Relaxed structures from a DFT study of F at the coincidence interface of Ir(111) with Ta-terminated WC-type TaN(0001)

They can include metastable forms and reference structures, such as a clean host or a free molecule. Learned potentials proposed many of the starting structures, and made any amorphous part.

A periodic cell (FIr96N39Ta52), relaxed in r2SCAN with the first 42 atoms held:
188
Lattice="10.8748 0 0 -5.4374 9.4178 0 -5.4374 3.1393 24.319" pbc="T T T"
N 0.795 2.905 20.418
N 3.692 3.577 20.423
N -1.303 5.081 20.423
N 1.629 5.771 20.401
N -6.347 6.482 20.418
N -0.437 7.926 20.418
N 2.497 8.655 20.423
N -4.267 4.31 20.462
N -3.405 7.219 20.454
N -5.475 9.406 20.454
N -2.546 10.105 20.454
N 0.405 10.814 20.462
N -7.564 11.607 20.462
Ta 5.283 3.018 21.908
Ta -2.583 3.983 21.908
Ta 0.355 4.648 21.879
Ta 3.238 5.229 21.879
Ta -4.751 5.972 21.906
Ta -1.693 6.804 21.905
Ta 1.294 7.435 21.879
Ta -6.691 8.131 21.905
Ta -3.809 8.91 21.89
Ta -0.793 9.563 21.906
Ta -8.689 10.312 21.908
Ta -5.882 11.196 21.906
Ta -3.043 11.796 21.905
Ir 1.629 5.771 24.042
Ir 0.355 3.316 24.122
Ir 3.125 3.526 24.098
Ir -1.063 5.597 24.098
Ir -6.483 5.896 24.122
Ir -5.123 8.137 24.125
Ir 0.139 8.101 24.122
Ir -8.05 8.189 24.098
Ir -2.482 8.158 24.125
Ir -3.821 10.435 24.125
Ir -3.694 5.772 24.177
Ir -6.584 10.38 24.177
Ir -1.148 10.579 24.177
Ir -2.432 3.304 24.312
Ir -5.079 3.487 24.312
Ir -9.352 10.521 24.312
Ir 3.027 1.807 2.127
Ir 5.732 1.825 2.091
Ir 0.285 1.9 2.132
Ir 8.431 1.88 2.091
Ir -1.118 4.219 2.095
Ir 1.651 4.199 2.082
Ir 4.346 4.168 2.095
Ir 7.036 4.19 2.092
Ir -2.503 6.543 2.127
Ir 0.256 6.539 2.082
Ir 5.654 6.543 2.132
Ir 2.979 6.576 2.081
Ir -1.052 8.871 2.132
Ir 1.658 8.927 2.094
Ir 4.363 8.964 2.127
Ir -3.808 8.91 2.199
Ir 4.363 1.047 4.322
Ir -1.084 1.084 4.322
Ir 7.079 1.056 4.303
Ir -2.451 3.432 4.302
Ir 0.275 3.442 4.31
Ir 2.98 3.419 4.319
Ir 5.695 3.408 4.302
Ir -3.83 5.766 4.321
Ir -1.084 5.778 4.318
Ir 1.629 5.772 4.295
Ir 4.323 5.763 4.309
Ir 0.289 8.109 4.311
Ir 2.99 8.118 4.319
Ir 1.631 1.075 4.351
Ir -5.179 8.122 4.351
Ir -2.441 8.118 4.351
Ir -1.09 2.631 6.516
Ir 1.616 2.648 6.546
Ir 4.326 2.647 6.512
Ir 7.066 2.632 6.493
Ir -2.426 4.998 6.512
Ir 0.28 4.993 6.55
Ir 2.978 4.994 6.549
Ir 5.708 4.988 6.515
Ir -3.8 7.338 6.541
Ir -1.071 7.345 6.546
Ir 1.628 7.33 6.55
Ir 4.341 7.323 6.545
Ir -5.176 9.691 6.541
Ir -2.451 9.706 6.541
Ir 0.267 9.697 6.515
Ir 2.986 9.671 6.512
Ir 8.419 1.802 8.673
Ir 2.962 1.86 8.748
Ir 5.669 1.876 8.673
Ir -1.048 4.183 8.719
Ir 4.343 4.25 8.72
Ir 7.108 4.22 8.673
Ir -2.427 6.573 8.747
Ir -3.809 8.911 8.737
Ir 1.59 8.884 8.719
Ir 4.35 8.883 8.748
Ir 0.256 1.815 8.758
Ir 1.637 4.2 8.79
Ir 0.264 6.551 8.789
Ir 2.986 6.564 8.789
Ir 5.742 6.562 8.758
Ir -1.113 8.94 8.759
Ir -2.415 3.362 10.799
Ir 5.736 3.475 10.799
Ir 1.563 10.478 10.8
Ir -3.707 5.713 11.025
Ir -5.134 8.11 11.03
Ir -2.451 8.164 11.029
Ir -6.63 10.421 11.023
Ir -3.841 10.461 11.03
Ir -1.091 10.598 11.022
Ir 0.337 3.35 11.071
Ir 3.094 3.529 11.131
Ir -1.048 5.626 11.13
Ir 4.374 5.865 11.072
Ir 0.177 8.104 11.073
Ir 2.839 8.163 11.13
Ir 1.629 5.772 11.177
F 7.067 2.632 13.194
Ta 5.062 3.059 13.243
Ta -2.437 4.155 13.242
Ta 2.263 10.1 13.243
Ta -0.454 1.739 13.314
Ta 2.334 2.337 13.298
Ta 0.37 4.648 13.333
Ta 3.229 5.244 13.333
Ta -4.713 5.985 13.314
Ta -1.697 6.879 13.298
Ta 1.284 7.422 13.333
Ta -6.625 8.098 13.298
Ta -3.809 8.911 13.28
Ta -0.823 9.592 13.314
N -2.046 2.11 14.779
N 0.788 2.898 14.798
N 3.672 3.59 14.784
N -4.24 4.419 14.779
N -1.282 5.091 14.785
N 1.628 5.771 14.821
N 4.536 6.479 14.798
N -3.398 7.235 14.752
N -0.44 7.935 14.798
N 2.494 8.631 14.785
N -5.466 9.391 14.753
N -2.564 10.104 14.753
N 0.296 10.783 14.78
Ta 5.394 3.11 16.145
Ta -2.559 3.84 16.144
Ta 2.05 10.362 16.145
Ta 2.457 2.386 16.175
Ta 0.373 4.571 16.188
Ta 3.295 5.284 16.188
Ta -4.65 6.017 16.177
Ta -1.717 6.745 16.175
Ta 1.216 7.458 16.188
Ta -6.73 8.18 16.175
Ta -3.809 8.91 16.165
Ta -0.883 9.629 16.177
Ta -5.894 11.085 16.177
N 0.791 2.874 17.609
N 3.723 3.583 17.6
N -4.231 4.316 17.596
N -1.314 5.051 17.6
N 1.628 5.771 17.607
N -6.32 6.494 17.609
N -3.395 7.22 17.607
N -0.461 7.944 17.609
N 2.475 8.679 17.6
N -5.48 9.396 17.608
N -2.553 10.114 17.608
N 0.38 10.842 17.596
N -7.577 11.572 17.595
Ta 5.392 3.103 19.032
Ta -2.564 3.846 19.032
Ta 0.368 4.569 19.026
Ta 3.299 5.281 19.026
Ta -4.656 6.007 19.038
Ta -1.725 6.739 19.034
Ta 1.218 7.463 19.026
Ta -6.732 8.191 19.034
Ta -3.809 8.91 19.038
Ta -0.871 9.628 19.038
Ta -8.818 10.364 19.032
Ta -5.9 11.096 19.038
Ta -2.97 11.801 19.034

A periodic cell (FIr96N39Ta52), relaxed in r2SCAN with the first 42 atoms held:
188
Lattice="10.8748 0 0 -5.4374 9.4178 0 -5.4374 3.1393 24.319" pbc="T T T"
N 0.795 2.905 20.418
N 3.692 3.577 20.423
N -1.303 5.081 20.423
N 1.629 5.771 20.401
N -6.347 6.482 20.418
N -0.437 7.926 20.418
N 2.497 8.655 20.423
N -4.267 4.31 20.462
N -3.405 7.219 20.454
N -5.475 9.406 20.454
N -2.546 10.105 20.454
N 0.405 10.814 20.462
N -7.564 11.607 20.462
Ta 5.283 3.018 21.908
Ta -2.583 3.983 21.908
Ta 0.355 4.648 21.879
Ta 3.238 5.229 21.879
Ta -4.751 5.972 21.906
Ta -1.693 6.804 21.905
Ta 1.294 7.435 21.879
Ta -6.691 8.131 21.905
Ta -3.809 8.91 21.89
Ta -0.793 9.563 21.906
Ta -8.689 10.312 21.908
Ta -5.882 11.196 21.906
Ta -3.043 11.796 21.905
Ir 1.629 5.771 24.042
Ir 0.355 3.316 24.122
Ir 3.125 3.526 24.098
Ir -1.063 5.597 24.098
Ir -6.483 5.896 24.122
Ir -5.123 8.137 24.125
Ir 0.139 8.101 24.122
Ir -8.05 8.189 24.098
Ir -2.482 8.158 24.125
Ir -3.821 10.435 24.125
Ir -3.694 5.772 24.177
Ir -6.584 10.38 24.177
Ir -1.148 10.579 24.177
Ir -2.432 3.304 24.312
Ir -5.079 3.487 24.312
Ir -9.352 10.521 24.312
Ir 2.997 1.836 2.13
Ir 0.254 1.929 2.13
Ir 5.701 1.862 2.092
Ir 8.398 1.913 2.088
Ir -1.151 4.248 2.093
Ir 1.62 4.229 2.09
Ir 4.313 4.203 2.099
Ir 6.999 4.225 2.09
Ir -2.531 6.577 2.128
Ir 0.231 6.572 2.083
Ir 2.945 6.609 2.079
Ir 5.618 6.581 2.128
Ir -1.076 8.906 2.135
Ir 1.627 8.964 2.088
Ir 4.334 9 2.12
Ir -3.836 8.944 2.196
Ir -1.139 1.134 4.324
Ir 4.314 1.099 4.33
Ir 7.026 1.109 4.302
Ir -2.505 3.481 4.301
Ir 0.221 3.492 4.315
Ir 2.931 3.469 4.324
Ir 5.641 3.462 4.306
Ir -3.883 5.821 4.311
Ir -1.136 5.828 4.307
Ir 1.579 5.826 4.3
Ir 4.266 5.822 4.307
Ir -5.237 8.181 4.338
Ir -2.486 8.171 4.345
Ir 0.246 8.168 4.316
Ir 2.936 8.183 4.302
Ir 1.58 1.125 4.352
Ir -1.162 2.697 6.517
Ir 1.545 2.713 6.548
Ir 4.258 2.719 6.527
Ir 6.989 2.706 6.493
Ir -2.501 5.065 6.5
Ir 0.211 5.064 6.54
Ir 5.62 5.067 6.496
Ir -3.871 7.415 6.516
Ir -1.129 7.422 6.53
Ir 4.262 7.412 6.534
Ir -5.247 9.762 6.538
Ir -2.513 9.772 6.542
Ir 0.204 9.774 6.533
Ir 2.912 9.755 6.53
Ir 2.902 5.07 6.554
Ir 1.561 7.42 6.554
Ir 6.977 4.317 8.638
Ir 2.876 1.941 8.739
Ir 8.306 1.913 8.696
Ir 5.58 1.971 8.72
Ir -1.151 4.256 8.707
Ir 4.245 4.323 8.737
Ir -2.485 6.661 8.69
Ir 5.615 6.682 8.688
Ir -3.886 9.003 8.735
Ir 0.166 1.898 8.754
Ir 1.541 4.273 8.798
Ir 0.201 6.647 8.756
Ir 2.891 6.668 8.774
Ir -1.187 9.029 8.773
Ir 1.51 9.013 8.779
Ir 4.256 9.004 8.78
Ir -2.593 3.543 10.799
Ir -3.925 5.924 10.757
Ir 5.648 3.656 10.919
Ir -1.145 5.812 10.923
Ir 0.13 3.459 11.027
Ir 2.925 3.592 11.036
Ir 1.418 10.642 10.966
Ir -1.239 10.67 11.012
Ir 4.247 5.978 11.074
Ir -5.245 8.232 11.067
Ir -2.541 8.2 11.062
Ir 0.098 8.172 11.147
Ir 2.763 8.274 11.139
Ir -6.768 10.578 11.054
Ir -3.939 10.57 11.061
Ir 1.545 5.865 11.176
F -2.93 5.463 13.195
Ta -4.924 5.826 13.203
Ta 2.515 2.311 13.287
Ta 5.414 2.954 13.312
Ta -2.369 3.511 13.277
Ta 0.395 4.593 13.317
Ta 3.219 5.142 13.314
Ta -1.478 6.905 13.281
Ta 4.216 8.065 13.306
Ta -3.73 8.816 13.305
Ta -0.751 9.61 13.302
Ta 2.218 10.198 13.318
Ta -5.708 11.017 13.317
Ta 1.356 7.42 13.351
N -2.485 10.063 14.744
N -2.047 2.047 14.791
N 0.862 2.832 14.777
N 3.748 3.512 14.781
N -4.261 4.186 14.756
N -1.174 4.988 14.799
N 1.676 5.722 14.805
N 4.578 6.416 14.764
N -3.318 7.264 14.791
N -0.366 7.903 14.799
N 2.55 8.594 14.821
N -5.419 9.326 14.77
N 0.459 10.749 14.787
Ta -4.599 5.96 16.133
Ta 2.514 2.339 16.171
Ta 5.434 3.055 16.175
Ta -2.515 3.794 16.154
Ta 0.419 4.519 16.181
Ta 3.341 5.233 16.177
Ta -1.676 6.691 16.157
Ta 1.267 7.417 16.196
Ta -6.684 8.135 16.18
Ta -3.758 8.869 16.171
Ta -0.822 9.588 16.18
Ta 2.105 10.303 16.19
Ta -5.844 11.034 16.184
N 0.825 2.838 17.606
N 3.754 3.554 17.605
N -4.2 4.288 17.592
N -1.284 5.015 17.596
N 1.66 5.737 17.605
N -6.282 6.457 17.595
N -3.365 7.183 17.595
N -0.434 7.913 17.606
N 2.51 8.641 17.614
N -5.447 9.362 17.612
N -2.516 10.081 17.608
N 0.415 10.805 17.615
N -7.539 11.542 17.609
Ta 5.409 3.088 19.042
Ta -2.546 3.831 19.034
Ta 0.385 4.554 19.023
Ta 3.316 5.264 19.023
Ta -4.639 5.99 19.025
Ta -1.709 6.723 19.027
Ta 1.233 7.444 19.028
Ta -6.713 8.173 19.037
Ta -3.792 8.893 19.039
Ta -0.855 9.611 19.04
Ta -8.8 10.348 19.048
Ta -5.881 11.08 19.04
Ta -2.953 11.785 19.034

A periodic cell (FIr96N39Ta52), relaxed in r2SCAN with the first 42 atoms held:
188
Lattice="10.8748 0 0 -5.4374 9.4178 0 -5.4374 3.1393 24.319" pbc="T T T"
N 0.795 2.905 20.418
N 3.692 3.577 20.423
N -1.303 5.081 20.423
N 1.629 5.771 20.401
N -6.347 6.482 20.418
N -0.437 7.926 20.418
N 2.497 8.655 20.423
N -4.267 4.31 20.462
N -3.405 7.219 20.454
N -5.475 9.406 20.454
N -2.546 10.105 20.454
N 0.405 10.814 20.462
N -7.564 11.607 20.462
Ta 5.283 3.018 21.908
Ta -2.583 3.983 21.908
Ta 0.355 4.648 21.879
Ta 3.238 5.229 21.879
Ta -4.751 5.972 21.906
Ta -1.693 6.804 21.905
Ta 1.294 7.435 21.879
Ta -6.691 8.131 21.905
Ta -3.809 8.91 21.89
Ta -0.793 9.563 21.906
Ta -8.689 10.312 21.908
Ta -5.882 11.196 21.906
Ta -3.043 11.796 21.905
Ir 1.629 5.771 24.042
Ir 0.355 3.316 24.122
Ir 3.125 3.526 24.098
Ir -1.063 5.597 24.098
Ir -6.483 5.896 24.122
Ir -5.123 8.137 24.125
Ir 0.139 8.101 24.122
Ir -8.05 8.189 24.098
Ir -2.482 8.158 24.125
Ir -3.821 10.435 24.125
Ir -3.694 5.772 24.177
Ir -6.584 10.38 24.177
Ir -1.148 10.579 24.177
Ir -2.432 3.304 24.312
Ir -5.079 3.487 24.312
Ir -9.352 10.521 24.312
Ir 3.036 1.833 2.126
Ir 0.294 1.927 2.128
Ir 5.738 1.859 2.094
Ir 8.437 1.912 2.09
Ir -1.112 4.249 2.094
Ir 1.659 4.227 2.084
Ir 4.352 4.199 2.098
Ir 7.04 4.222 2.091
Ir -2.497 6.574 2.128
Ir 0.265 6.571 2.086
Ir 2.982 6.604 2.079
Ir 5.657 6.574 2.129
Ir -1.044 8.904 2.136
Ir 1.665 8.961 2.095
Ir 4.369 8.993 2.124
Ir -3.802 8.938 2.197
Ir -1.075 1.128 4.317
Ir 1.642 1.12 4.347
Ir 4.373 1.097 4.33
Ir 7.089 1.105 4.308
Ir -2.442 3.479 4.301
Ir 0.285 3.486 4.306
Ir 2.997 3.466 4.319
Ir 5.704 3.46 4.308
Ir -3.823 5.816 4.32
Ir -1.075 5.824 4.314
Ir 1.643 5.821 4.299
Ir 4.336 5.813 4.305
Ir -5.172 8.168 4.347
Ir 0.303 8.161 4.317
Ir 3.002 8.169 4.312
Ir -2.429 8.166 4.352
Ir -1.075 2.691 6.51
Ir 1.635 2.708 6.534
Ir 4.342 2.714 6.526
Ir 7.071 2.703 6.49
Ir -2.413 5.061 6.506
Ir 0.304 5.062 6.531
Ir 5.718 5.059 6.523
Ir -3.79 7.403 6.54
Ir -1.052 7.414 6.54
Ir 4.357 7.39 6.545
Ir -5.162 9.748 6.535
Ir 2.995 9.741 6.519
Ir -2.437 9.768 6.54
Ir 0.282 9.769 6.53
Ir 3.001 5.063 6.553
Ir 1.647 7.408 6.557
Ir 0.271 1.887 8.736
Ir 2.982 1.931 8.742
Ir 8.414 1.897 8.665
Ir 5.684 1.973 8.71
Ir -3.761 4.319 8.666
Ir -1.026 4.269 8.697
Ir -2.401 6.659 8.728
Ir -3.79 8.984 8.749
Ir 4.358 8.971 8.747
Ir 1.68 4.284 8.751
Ir 4.379 4.321 8.763
Ir 0.29 6.64 8.777
Ir 3.008 6.65 8.78
Ir -5.119 6.656 8.784
Ir -1.092 9.025 8.751
Ir 1.607 8.997 8.762
Ir -2.419 3.47 10.77
Ir 0.395 3.486 10.896
Ir 5.808 3.612 10.925
Ir -6.595 10.57 10.936
Ir 1.581 10.632 10.896
Ir -1.005 5.754 11.015
Ir -3.667 5.861 10.982
Ir 0.231 8.212 11.031
Ir -1.094 10.675 11.01
Ir 3.114 3.601 11.127
Ir 4.372 5.973 11.098
Ir -5.146 8.23 11.106
Ir -2.414 8.258 11.053
Ir 2.883 8.271 11.12
Ir -3.827 10.559 11.056
Ir 1.673 5.863 11.18
F -0.986 3.303 13.238
Ta -2.901 3.961 13.206
Ta 2.393 2.331 13.304
Ta 5.252 2.959 13.296
Ta 0.435 4.743 13.274
Ta 3.257 5.203 13.34
Ta -4.769 5.975 13.293
Ta -1.714 6.742 13.293
Ta 1.284 7.459 13.322
Ta 4.172 8.038 13.331
Ta -3.723 8.832 13.31
Ta -0.811 9.541 13.282
Ta 2.203 10.239 13.301
Ta -5.759 10.802 13.296
N -2.538 10.059 14.747
N -2.2 2.022 14.805
N 0.848 2.805 14.801
N 3.689 3.538 14.788
N -4.312 4.271 14.767
N -1.34 5.106 14.781
N 1.622 5.737 14.784
N 4.52 6.433 14.82
N -3.417 7.181 14.762
N -0.45 7.899 14.777
N 2.489 8.602 14.799
N -5.47 9.315 14.789
N 0.377 10.766 14.752
Ta -2.574 3.798 16.135
Ta 2.461 2.344 16.175
Ta 5.374 3.066 16.173
Ta 0.353 4.523 16.153
Ta 3.288 5.243 16.189
Ta -4.669 5.97 16.177
Ta -1.731 6.704 16.168
Ta 1.209 7.424 16.181
Ta -6.739 8.139 16.194
Ta -3.809 8.866 16.178
Ta -0.877 9.59 16.168
Ta 2.04 10.314 16.178
Ta -5.91 11.049 16.164
N 0.782 2.847 17.596
N 3.715 3.559 17.607
N -4.239 4.289 17.6
N -1.319 5.019 17.588
N 1.617 5.741 17.596
N -6.324 6.465 17.612
N -3.403 7.188 17.608
N -0.468 7.915 17.603
N 2.47 8.646 17.612
N -5.482 9.371 17.611
N -2.554 10.084 17.607
N 0.373 10.812 17.611
N -7.579 11.549 17.598
Ta 5.389 3.088 19.042
Ta -2.567 3.832 19.03
Ta 0.364 4.556 19.014
Ta 3.293 5.266 19.026
Ta -4.659 5.992 19.039
Ta -1.728 6.724 19.031
Ta 1.213 7.447 19.024
Ta -6.734 8.177 19.04
Ta -3.811 8.897 19.04
Ta -0.875 9.613 19.037
Ta 2.055 10.35 19.043
Ta -5.902 11.083 19.033
Ta -2.975 11.787 19.035

A periodic cell (FIr95N39Ta52), relaxed in r2SCAN with the first 42 atoms held:
187
Lattice="10.8748 0 0 -5.4374 9.4178 0 -5.4374 3.1393 24.319" pbc="T T T"
N 0.795 2.905 20.418
N 3.692 3.577 20.423
N -1.303 5.081 20.423
N 1.629 5.771 20.401
N -6.347 6.482 20.418
N -0.437 7.926 20.418
N 2.497 8.655 20.423
N -4.267 4.31 20.462
N -3.405 7.219 20.454
N -5.475 9.406 20.454
N -2.546 10.105 20.454
N 0.405 10.814 20.462
N -7.564 11.607 20.462
Ta 5.283 3.018 21.908
Ta -2.583 3.983 21.908
Ta 0.355 4.648 21.879
Ta 3.238 5.229 21.879
Ta -4.751 5.972 21.906
Ta -1.693 6.804 21.905
Ta 1.294 7.435 21.879
Ta -6.691 8.131 21.905
Ta -3.809 8.91 21.89
Ta -0.793 9.563 21.906
Ta -8.689 10.312 21.908
Ta -5.882 11.196 21.906
Ta -3.043 11.796 21.905
Ir 1.629 5.771 24.042
Ir 0.355 3.316 24.122
Ir 3.125 3.526 24.098
Ir -1.063 5.597 24.098
Ir -6.483 5.896 24.122
Ir -5.123 8.137 24.125
Ir 0.139 8.101 24.122
Ir -8.05 8.189 24.098
Ir -2.482 8.158 24.125
Ir -3.821 10.435 24.125
Ir -3.694 5.772 24.177
Ir -6.584 10.38 24.177
Ir -1.148 10.579 24.177
Ir -2.432 3.304 24.312
Ir -5.079 3.487 24.312
Ir -9.352 10.521 24.312
Ir 3.022 1.801 2.132
Ir 5.729 1.82 2.101
Ir 0.282 1.895 2.136
Ir 8.425 1.873 2.098
Ir -1.123 4.213 2.1
Ir 1.648 4.196 2.088
Ir 4.345 4.163 2.103
Ir 7.033 4.186 2.099
Ir -2.507 6.538 2.129
Ir 0.254 6.534 2.088
Ir 5.651 6.539 2.136
Ir 2.977 6.571 2.088
Ir -1.057 8.866 2.137
Ir 1.654 8.922 2.101
Ir 4.36 8.96 2.129
Ir -3.813 8.905 2.201
Ir 4.35 1.038 4.334
Ir 7.078 1.047 4.32
Ir -1.09 1.075 4.329
Ir -2.454 3.423 4.311
Ir 0.268 3.434 4.321
Ir 2.975 3.411 4.32
Ir 5.69 3.405 4.322
Ir -3.833 5.757 4.327
Ir -1.092 5.768 4.322
Ir 1.623 5.764 4.306
Ir 4.32 5.755 4.319
Ir 0.282 8.103 4.318
Ir 2.986 8.112 4.322
Ir 1.622 1.069 4.354
Ir -5.184 8.114 4.361
Ir -2.446 8.111 4.352
Ir -1.099 2.617 6.533
Ir 4.32 2.638 6.522
Ir 7.056 2.626 6.505
Ir -2.431 4.986 6.527
Ir 5.707 4.983 6.532
Ir -3.809 7.334 6.546
Ir -2.465 9.694 6.55
Ir 0.259 9.694 6.52
Ir 2.976 9.662 6.527
Ir 1.604 2.635 6.554
Ir 0.27 4.98 6.565
Ir 2.974 4.985 6.562
Ir -1.08 7.34 6.552
Ir 1.616 7.322 6.554
Ir 4.339 7.316 6.556
Ir -5.186 9.674 6.555
Ir 2.951 1.847 8.738
Ir 8.401 1.782 8.699
Ir 5.661 1.874 8.705
Ir 4.358 4.229 8.737
Ir 7.107 4.205 8.696
Ir -2.451 6.58 8.738
Ir 1.576 8.89 8.734
Ir 0.239 1.776 8.777
Ir -1.071 4.156 8.752
Ir 1.627 4.187 8.794
Ir 0.247 6.534 8.792
Ir 2.984 6.566 8.789
Ir 5.74 6.561 8.781
Ir -3.836 8.889 8.787
Ir -1.127 8.939 8.769
Ir 4.341 8.856 8.778
Ir -2.418 3.29 10.889
Ir 5.764 3.513 10.89
Ir 1.527 10.479 10.862
Ir -3.645 5.686 10.983
Ir 4.351 5.82 10.982
Ir -2.436 8.099 11.017
Ir 2.825 8.135 11.039
Ir -6.597 10.381 10.99
Ir -3.85 10.423 11.03
Ir -1.13 10.585 10.999
Ir 0.357 3.315 11.106
Ir 3.08 3.52 11.081
Ir -1.039 5.61 11.113
Ir 0.174 8.09 11.073
Ir 1.634 5.762 11.189
F -5.027 7.754 12.673
Ta -4.785 5.732 13.232
Ta -0.441 1.728 13.295
Ta 2.374 2.433 13.303
Ta 5.259 2.982 13.291
Ta -2.55 3.965 13.288
Ta 0.334 4.654 13.333
Ta 3.235 5.23 13.312
Ta -1.724 6.827 13.299
Ta 1.263 7.424 13.329
Ta 3.974 8.229 13.282
Ta -3.609 9.099 13.259
Ta -0.762 9.574 13.29
Ta 2.159 10.376 13.286
N -2.118 2.194 14.748
N -4.266 4.304 14.746
N 4.527 6.477 14.741
N -3.365 7.227 14.741
N -5.462 9.457 14.728
N 0.789 2.919 14.788
N 3.685 3.577 14.779
N -1.304 5.08 14.782
N 1.621 5.774 14.799
N -0.434 7.932 14.787
N 2.492 8.662 14.776
N -2.533 10.124 14.76
N 0.4 10.819 14.766
Ta -4.653 6.019 16.138
Ta -3.807 8.91 16.143
Ta 2.468 2.393 16.174
Ta 5.39 3.102 16.168
Ta -2.561 3.848 16.163
Ta 0.369 4.575 16.183
Ta 3.301 5.289 16.169
Ta -1.726 6.743 16.166
Ta 1.217 7.465 16.182
Ta -6.721 8.197 16.151
Ta -0.862 9.632 16.173
Ta 2.059 10.372 16.168
Ta -5.893 11.103 16.165
N 0.794 2.876 17.602
N 3.725 3.59 17.599
N -4.235 4.323 17.595
N -1.315 5.053 17.602
N 1.632 5.776 17.6
N -6.313 6.503 17.584
N -3.401 7.223 17.588
N -0.463 7.948 17.602
N 2.48 8.682 17.596
N -5.476 9.4 17.59
N -2.548 10.114 17.599
N 0.385 10.841 17.604
N -7.572 11.579 17.601
Ta 5.392 3.106 19.039
Ta -2.564 3.849 19.038
Ta 0.37 4.572 19.024
Ta 3.3 5.284 19.019
Ta -4.657 6.01 19.025
Ta -1.726 6.741 19.03
Ta 1.22 7.464 19.023
Ta -6.729 8.193 19.024
Ta -3.808 8.912 19.028
Ta -0.871 9.628 19.036
Ta -8.815 10.365 19.039
Ta -5.897 11.097 19.034
Ta -2.97 11.802 19.032
